Relaxed surfaces of LaLiO2 (P21/c)

Miller indices refer to the conventional cell with roughly a = 5.9 Å, b = 6.2 Å, c = 5.8 Å, beta = 102.5°. A slab's termination, or an adsorbate's site, needn't be the most stable one. Unless it was free, the lattice is the bulk crystal's, which may come from another functional.

A (11-1) slab (12 La, 12 Li and 24 O atoms), relaxed in r2SCAN:
48
Lattice="7.4017 0 0 3.6748 7.7013 0 0 0 25.9769" pbc="T T F"
Li 7.38 0.533 7.124
O 1.388 1.367 7.857
O 5.886 0.241 8.156
Li 1.588 3.1 8.31
La 3.612 1.078 8.633
O 3.3 3.744 8.777
O 6.968 6.491 8.97
La 9.264 5.776 9.209
La 5.517 4.554 9.443
O 7.79 3.702 9.655
La 7.41 1.245 9.879
O 4.06 6.449 10.076
O 5.178 2.209 10.465
Li 6.058 6.968 10.584
Li 3.292 2.899 10.74
O 2.361 1.15 10.751
Li 7.881 4.46 11.454
O 8.816 6.234 11.472
Li 5.068 0.447 11.749
O 5.955 5.149 11.771
O 7.038 0.901 12.407
La 3.684 6.076 12.4
O 3.263 3.699 12.5
La 5.566 2.893 12.888
La 1.887 1.7 13.089
O 4.191 0.894 13.477
O 7.817 3.691 13.57
La 7.445 6.218 13.577
Li 2.386 4.145 14.228
O 5.174 7.145 14.206
Li 6.975 0.133 14.523
O 9.714 6.06 14.505
Li 4.162 1.693 15.237
O 5.093 3.443 15.226
Li 5.071 5.326 15.393
O 2.276 2.384 15.512
O 7.068 5.845 15.901
La 7.446 3.347 16.098
O 7.066 0.891 16.322
La 1.937 0.039 16.534
La 9.266 6.518 16.768
O 4.16 5.803 17.007
O 4.154 0.849 17.2
La 3.842 3.515 17.344
Li 5.866 1.493 17.667
O 8.969 4.352 17.821
O 6.066 3.226 18.119
Li 7.475 4.06 18.853

A (110) slab (12 La, 12 Li and 24 O atoms), relaxed in r2SCAN:
48
Lattice="5.8908 0 0 -1.2081 8.4471 0 0 0 28.0703" pbc="T T F"
Li 2.819 5.476 7.961
O 1.229 6.446 8.635
O 4.225 6.667 8.579
O 3.434 3.737 8.674
Li 4.238 1.999 8.81
La -0.141 8.442 8.912
La -0.365 4.76 9.252
O 0.174 2.289 9.429
O 3.062 0.796 9.953
La 2.744 6.956 10.398
La 2.539 3.136 10.743
Li 5.625 1.559 11.106
O -0.972 8.088 11.061
O 1.101 5.041 11.267
O 4.08 4.991 11.323
Li -0.319 6.481 11.855
Li 2.661 0.647 12
O 4.079 2.096 12.521
O 1.145 2.006 12.622
Li 2.509 5.489 12.738
O 2.215 7.501 12.789
La -0.301 4.005 13.068
La 5.507 0.172 13.507
O -0.741 6.396 13.8
O 1.8 4.605 14.27
La 2.65 2.382 14.563
La 1.36 6.996 15.002
O 4.734 3.5 15.282
Li 4.44 5.513 15.332
O 1.122 0.548 15.449
O 4.079 0.458 15.549
Li 5.497 1.907 16.071
Li 1.377 4.52 16.215
O 2.869 6.01 16.748
O -0.042 5.96 16.803
Li 2.533 0.995 16.964
O 2.03 2.914 17.01
La 4.41 7.865 17.328
La 4.205 4.046 17.672
O 5.096 1.758 18.117
O 2.093 0.266 18.642
La 1.424 6.241 18.819
La 1.2 2.559 19.159
Li 3.919 0.555 19.261
O -0.17 4.556 19.436
O 3.515 7.264 19.396
O 2.725 4.334 19.491
Li 4.13 5.525 20.109

A (102) slab (20 La, 20 Li and 40 O atoms), relaxed in r2SCAN:
80
Lattice="6.2046 0 0 0 14.1575 0 0 0 26.1132" pbc="T T F"
La 5.623 4.428 7.965
La 3.683 11.507 7.965
O 4.775 6.621 8.162
O 4.532 13.7 8.162
O 3.832 2.935 8.338
O 5.475 10.014 8.338
Li 5.255 1.522 8.499
Li 4.051 8.601 8.499
O 1.406 5.616 8.62
O 1.696 12.695 8.62
O 0.73 2.433 8.655
Li 2.165 3.8 8.727
O 2.372 9.511 8.655
Li 0.937 10.879 8.727
La 2.6 0.791 8.774
La 0.503 7.87 8.774
La 3.525 6.13 10.204
La 5.782 13.209 10.204
O 5.367 4.545 10.294
O 3.94 11.624 10.294
Li 3.917 3.153 10.36
Li 5.39 10.232 10.36
O 4.574 1.194 10.468
Li 0.85 5.414 10.534
O 4.733 8.272 10.468
Li 2.253 12.493 10.534
O 1.623 0.356 10.925
O 1.479 7.435 10.925
O 2.277 4.064 10.964
O 0.825 11.143 10.964
La 0.37 2.56 11.164
La 2.732 9.639 11.164
La 3.53 0.776 12.635
La 5.777 7.854 12.635
O 3.897 6.279 12.66
O 5.41 13.357 12.66
Li 0.89 0.048 12.934
O 4.745 2.943 12.851
Li 2.212 7.127 12.934
O 4.562 10.022 12.851
Li 5.314 4.971 13.179
Li 3.993 12.05 13.179
O 1.46 2.076 13.263
O 1.642 9.154 13.263
La 2.674 4.243 13.478
O 0.795 5.819 13.453
La 0.428 11.322 13.478
O 2.307 12.898 13.453
La 5.835 2.459 14.949
La 3.472 9.537 14.949
O 3.928 0.955 15.149
O 5.379 8.034 15.149
O 4.582 4.663 15.188
O 4.725 11.742 15.188
O 1.631 3.825 15.645
Li 3.952 6.683 15.579
O 1.471 10.904 15.645
Li 5.355 13.762 15.579
O 0.837 0.474 15.82
Li 2.288 1.866 15.753
O 2.265 7.553 15.82
Li 0.815 8.944 15.753
La 0.422 5.968 15.909
La 2.68 13.046 15.909
La 3.605 4.228 17.339
La 5.702 11.306 17.339
Li 4.04 1.219 17.387
Li 5.267 8.298 17.387
O 5.474 2.587 17.459
O 4.508 6.481 17.493
O 3.833 9.665 17.459
O 4.799 13.56 17.493
Li 0.949 3.497 17.614
Li 2.153 10.576 17.614
O 2.373 2.084 17.775
O 0.73 9.163 17.775
O 1.673 5.477 17.952
O 1.43 12.556 17.952
La 0.581 0.591 18.148
La 2.521 7.67 18.148

A (011) slab (12 La, 12 Li and 24 O atoms), relaxed in r2SCAN:
48
Lattice="5.858 0 0 1.2149 8.469 0 0 0 28.7456" pbc="T T F"
Li 6.04 7.398 8.599
O 5.771 0.507 8.892
O 2.61 3.425 9.114
La 4.299 5.022 9.147
O 4.204 7.5 9.188
Li 0.798 2.096 9.396
La 3.772 1.37 9.648
O 6.508 6.016 9.864
O 5.26 3.237 10.338
La 2.202 7.723 10.595
Li 5.183 6.927 10.972
O 1.789 1.552 11.2
La 1.51 4.1 11.214
O 3.514 5.614 11.239
O 4.563 0.153 11.615
Li 4.533 3.97 12.055
Li 6.005 1.108 12.503
O 5.916 5.075 12.961
La 3.127 1.093 13.248
O 2.418 7.927 13.192
O 2.85 3.628 13.309
Li 6.595 6.731 13.634
La 3.745 5.944 13.868
O 5.334 2.009 14.057
O 5.167 7.705 14.689
La 0.898 3.77 14.878
Li 3.906 2.983 15.111
O 1.793 6.086 15.437
La 0.301 0.152 15.497
O 2.226 1.787 15.554
O 4.585 4.639 15.784
Li 3.281 0.136 16.242
Li 5.969 5.744 16.69
O 4.723 1.092 17.13
O 1.129 4.1 17.507
La 3.134 5.614 17.531
O 2.854 8.162 17.545
Li 5.318 2.787 17.773
La 2.441 1.991 18.15
O 5.241 6.477 18.408
O 3.993 3.698 18.882
La 6.729 8.344 19.098
Li 3.845 7.618 19.349
O 0.439 2.214 19.558
La 6.202 4.692 19.598
O 2.033 6.289 19.631
O 3.515 0.738 19.854
Li 4.461 2.316 20.147

A (21-1) slab (20 La, 20 Li and 40 O atoms), relaxed in r2SCAN:
80
Lattice="8.5557 0 0 -1.2754 9.5737 0 0 0 27.9699" pbc="T T F"
O 0.479 7.057 8.117
Li 1.306 1.858 8.225
O 2.558 3.555 8.17
La 4.309 5.27 8.565
O 4.65 7.589 8.741
O -0.328 2.604 8.84
La 0.672 4.782 8.796
Li 6.522 3.251 8.947
O 4.654 0.873 9.025
O 6.69 5.293 9.047
La 2.172 8.439 8.959
Li 4.896 9.492 9.008
Li 3.658 2.409 9.117
La 7.157 7.797 9.237
O 1.487 0.148 9.502
O 2.583 5.991 9.949
O 4.828 3.613 10.264
Li 3.982 7.254 10.747
O 5.839 9.544 10.681
La 0.246 1.738 10.941
O 0.55 4.255 11.231
La 5.11 1.269 11.332
Li 1.037 6.326 11.42
O -0.745 7.091 11.365
O 2.663 8.622 11.359
Li 0.977 9.514 11.426
La 6.639 4.914 11.517
O 2.707 1.94 11.731
La 2.972 4.377 11.868
Li 6.563 8.506 12.088
O 4.704 6.178 12.155
O 6.932 2.584 12.448
O 0.77 0.15 12.931
Li -0.098 3.805 13.265
O 1.781 6.115 13.269
La 3.472 7.888 13.567
O 5.023 0.767 13.821
O 7.219 5.235 13.913
La -0.165 7.418 13.882
Li 5.452 2.824 13.995
Li 5.496 6.058 13.975
La 2.557 1.465 14.088
O 3.729 3.648 14.057
O 5.926 8.115 14.149
La 7.476 0.994 14.403
O 0.611 2.767 14.701
Li 2.49 5.077 14.705
O 1.622 8.732 15.039
O 4.017 6.298 15.522
O 6.244 2.704 15.815
Li 4.385 0.377 15.882
La -0.579 4.505 16.102
O -0.314 6.943 16.239
La 4.309 3.968 16.452
Li 0.14 8.942 16.544
O 8.285 0.26 16.611
O 3.137 1.792 16.605
Li 1.355 2.557 16.55
La 5.838 7.614 16.638
O 1.842 4.627 16.739
La 2.147 7.145 17.029
Li 6.966 1.628 17.223
O 3.834 8.912 17.289
O 6.12 5.269 17.706
O -0.191 2.891 18.021
O 0.905 8.734 18.468
La 3.791 1.085 18.733
O 4.258 3.589 18.923
Li 7.29 6.473 18.853
O 6.294 8.009 18.945
La 0.22 0.444 19.011
Li 4.426 5.632 19.023
Li 4.777 8.964 18.962
O 2.72 6.278 19.13
O 6.298 1.293 19.229
La 1.72 4.101 19.174
La 6.639 3.613 19.405
Li 1.087 7.024 19.745
O -0.165 5.327 19.799
O 1.914 1.826 19.853

A (010) slab (8 La, 8 Li and 16 O atoms), relaxed in r2SCAN:
32
Lattice="5.858 0 0 1.2149 5.7642 0 0 0 27.1699" pbc="T T F"
La 2.723 4.65 7.972
O 0.606 1.007 8.2
Li 5.772 2.769 8.352
Li 4.664 0.869 8.791
O 3.938 2.76 8.832
O 4.366 5.566 9.083
O 1.203 3.918 9.49
La 2.039 1.663 10.104
La 4.918 3.974 10.904
O 5.817 1.81 11.4
Li 1.924 4.57 11.377
O 2.384 0.05 11.986
O 2.981 2.954 12.081
O 6.394 4.615 12.728
Li 1.342 1.818 12.77
La 4.356 1.118 13.122
La 2.717 4.646 14.048
O 0.679 1.149 14.442
Li 5.731 3.946 14.4
O 4.092 2.81 15.088
O 4.689 5.714 15.184
Li 5.148 1.194 15.793
O 1.256 3.954 15.77
La 2.155 1.79 16.266
La 5.034 4.101 17.066
O 5.87 1.846 17.68
O 2.707 0.198 18.086
O 3.135 3.004 18.338
Li 2.409 4.896 18.379
Li 1.301 2.996 18.818
O 6.467 4.757 18.97
La 4.35 1.115 19.198

A (111) slab (16 La, 16 Li and 32 O atoms), relaxed in r2SCAN with the first 24 atoms held:
64
Lattice="8.5331 0 0 -3.6775 7.725 0 0 0 28.3846" pbc="T T F"
Li 1.96 6.947 11.908
O 0.387 5.516 12.114
La 1.985 3.544 12.388
La -1.811 4.317 12.368
La 3.184 0.083 12.839
La 7.922 0.856 12.818
O -2.691 6.61 13.092
Li 4.269 5.178 13.298
O 5.589 0.589 13.377
O -0.13 3.133 13.773
O 2.811 2.051 14.186
Li 4.817 2.127 14.208
Li 0.578 5.109 14.177
O 2.584 5.185 14.199
O 5.525 4.103 14.612
O -0.194 6.647 15.008
Li 1.126 2.058 15.087
O 8.086 0.626 15.292
La 2.211 7.153 15.546
La -2.527 6.38 15.566
La -1.327 2.919 16.017
La 3.41 3.692 15.996
O 5.008 1.72 16.271
Li 3.435 0.289 16.476
O -0.615 7.225 8.116
Li -2.353 6.818 8.326
O 2.468 6.233 8.523
O 0.404 0.642 8.956
O 4.89 2.695 9.011
La 6.623 0.596 9.135
La 2.833 1.435 9.149
Li 6.439 3.57 9.488
La 0.372 5.776 9.536
La 3.932 4.869 9.683
O 1.772 3.689 9.931
O -2.186 5.4 9.899
Li 0.387 2.187 10.207
O 4.414 0.273 10.598
Li -2.951 7.214 10.674
O 7.131 2.445 10.893
Li 5.089 2.164 11.021
O 3.64 6.974 11.05
O 1.545 1.277 11.492
O 4.347 3.794 11.843
O 1.048 3.442 16.541
O 3.85 5.959 16.893
O 1.755 0.262 17.334
Li 0.306 5.072 17.364
O -1.736 4.791 17.491
Li 8.346 0.022 17.711
O 0.981 6.963 17.786
Li 5.008 5.049 18.178
O 7.581 1.836 18.486
O 3.623 3.547 18.453
La 1.463 2.368 18.702
La 5.023 1.46 18.849
Li -1.044 3.666 18.897
La 2.562 5.801 19.236
La -1.228 6.64 19.249
O 0.505 4.541 19.374
O 4.991 6.594 19.429
O 2.927 1.003 19.861
Li 7.748 0.419 20.058
O 6.01 0.011 20.268

A (10-1) slab (12 La, 12 Li and 24 O atoms), relaxed in r2SCAN:
48
Lattice="6.2046 0 0 0 7.4017 0 0 0 29.0721" pbc="T T F"
Li 4.019 5.681 7.803
La 5.725 1.855 8.307
O 4.97 4.076 8.266
O 4.971 7.163 8.431
Li 0.253 5.842 8.468
O 2.222 5.762 8.585
O 1.464 1.633 9.517
La 2.649 3.754 9.575
Li 5.311 4.103 10.178
La 3.181 7.297 10.197
O 4.518 2.121 10.279
O 0.787 4.144 11.055
O 3.842 5.072 11.15
La 0.387 1.795 11.847
O 1.499 7.029 11.98
Li 2.191 4.987 12.192
Li 3.942 2.207 12.389
O 4.691 0.354 12.603
La 5.737 5.557 12.673
O 2.266 2.29 13.273
O 5.369 3.202 13.466
La 2.668 7.382 14.089
O 1.597 5.122 14.177
Li 0.879 3.221 14.345
Li 5.325 0.402 14.728
O 4.608 5.903 14.895
La 3.537 3.642 14.983
O 0.836 0.421 15.606
O 3.939 1.332 15.799
La 0.468 5.467 16.399
O 1.513 3.268 16.469
Li 2.263 1.416 16.683
Li 4.014 6.037 16.88
O 4.705 3.995 17.092
La 5.818 1.828 17.225
O 2.362 5.952 17.922
O 5.417 6.881 18.017
O 1.686 1.501 18.793
La 3.023 3.727 18.875
Li 0.893 6.921 18.894
La 3.555 7.27 19.497
O 4.74 1.989 19.555
O 3.982 5.262 20.487
O 1.234 3.861 20.641
Li 5.951 5.183 20.604
La 0.48 1.768 20.765
O 1.235 6.949 20.806
Li 2.186 5.344 21.27
